Relaxed structures: Fm-3m Pt(110) on Fddd Sc2Te3(001)

9 cells of Pt(110) on 2 of Sc2Te3(001), with [1-1-4] along [100]; the film is strained by −1.0% and −1.1% in the plane and +1.9% along its normal. The learned potential PET-MAD placed the film on the substrate, for up to three pairs of terminations. DFT then relaxed up to 6 Å on each side of the interface, with the rest of the substrate held and the rest of the film rigid, and the same atoms of each slab alone.

The strained slab of Fm-3m Pt(110) alone (Pt81), relaxed in r2SCAN+rVV10:
81
Lattice="-4.7678 6.7459 0 -9.5447 -6.7459 0 0 0 25.6" pbc="T T F"
Pt -10.595 -3.019 7.315
Pt -7.944 -2.269 7.315
Pt -5.293 -1.52 7.315
Pt -2.642 -0.77 7.315
Pt -11.653 0.729 7.315
Pt -9.003 1.479 7.315
Pt -6.352 2.228 7.315
Pt -3.701 2.978 7.315
Pt -4.759 6.726 7.315
Pt -8.741 -4.518 8.524
Pt -6.09 -3.768 8.524
Pt -12.45 -1.519 8.524
Pt -9.8 -0.77 8.524
Pt -7.149 -0.02 8.523
Pt -4.498 0.729 8.523
Pt -1.847 1.479 8.524
Pt -8.207 3.727 8.524
Pt -5.556 4.477 8.524
Pt -10.597 -3.018 10.025
Pt -7.946 -2.269 10.025
Pt -5.296 -1.519 10.025
Pt -2.645 -0.77 10.025
Pt -11.656 0.729 10.025
Pt -9.005 1.479 10.025
Pt -6.354 2.228 10.025
Pt -3.703 2.978 10.025
Pt -4.762 6.726 10.025
Pt -8.743 -4.517 11.392
Pt -6.092 -3.768 11.392
Pt -12.452 -1.519 11.392
Pt -9.801 -0.77 11.392
Pt -7.151 -0.02 11.392
Pt -4.5 0.729 11.392
Pt -1.849 1.479 11.392
Pt -8.209 3.728 11.392
Pt -5.558 4.477 11.392
Pt -10.598 -3.018 12.807
Pt -7.947 -2.268 12.807
Pt -5.296 -1.519 12.807
Pt -2.645 -0.769 12.807
Pt -11.656 0.73 12.807
Pt -9.005 1.479 12.807
Pt -6.354 2.229 12.807
Pt -3.704 2.978 12.807
Pt -4.762 6.726 12.807
Pt -8.742 -4.516 14.197
Pt -6.091 -3.767 14.197
Pt -12.451 -1.518 14.197
Pt -9.801 -0.769 14.197
Pt -7.15 -0.019 14.197
Pt -4.499 0.73 14.197
Pt -1.848 1.48 14.197
Pt -8.208 3.728 14.197
Pt -5.557 4.478 14.197
Pt -10.595 -3.017 15.613
Pt -7.945 -2.268 15.613
Pt -5.294 -1.518 15.613
Pt -2.643 -0.768 15.613
Pt -11.654 0.731 15.613
Pt -9.003 1.48 15.613
Pt -6.353 2.23 15.613
Pt -3.702 2.979 15.613
Pt -4.76 6.727 15.613
Pt -8.739 -4.518 17.114
Pt -6.088 -3.768 17.114
Pt -12.448 -1.52 17.114
Pt -9.797 -0.77 17.114
Pt -7.147 -0.021 17.114
Pt -4.496 0.729 17.114
Pt -1.845 1.478 17.114
Pt -8.205 3.727 17.114
Pt -5.554 4.477 17.114
Pt -10.592 -3.018 18.335
Pt -7.941 -2.269 18.335
Pt -5.291 -1.519 18.335
Pt -2.64 -0.77 18.335
Pt -11.651 0.729 18.335
Pt -9 1.479 18.335
Pt -6.349 2.228 18.335
Pt -3.698 2.978 18.335
Pt -4.757 6.726 18.335
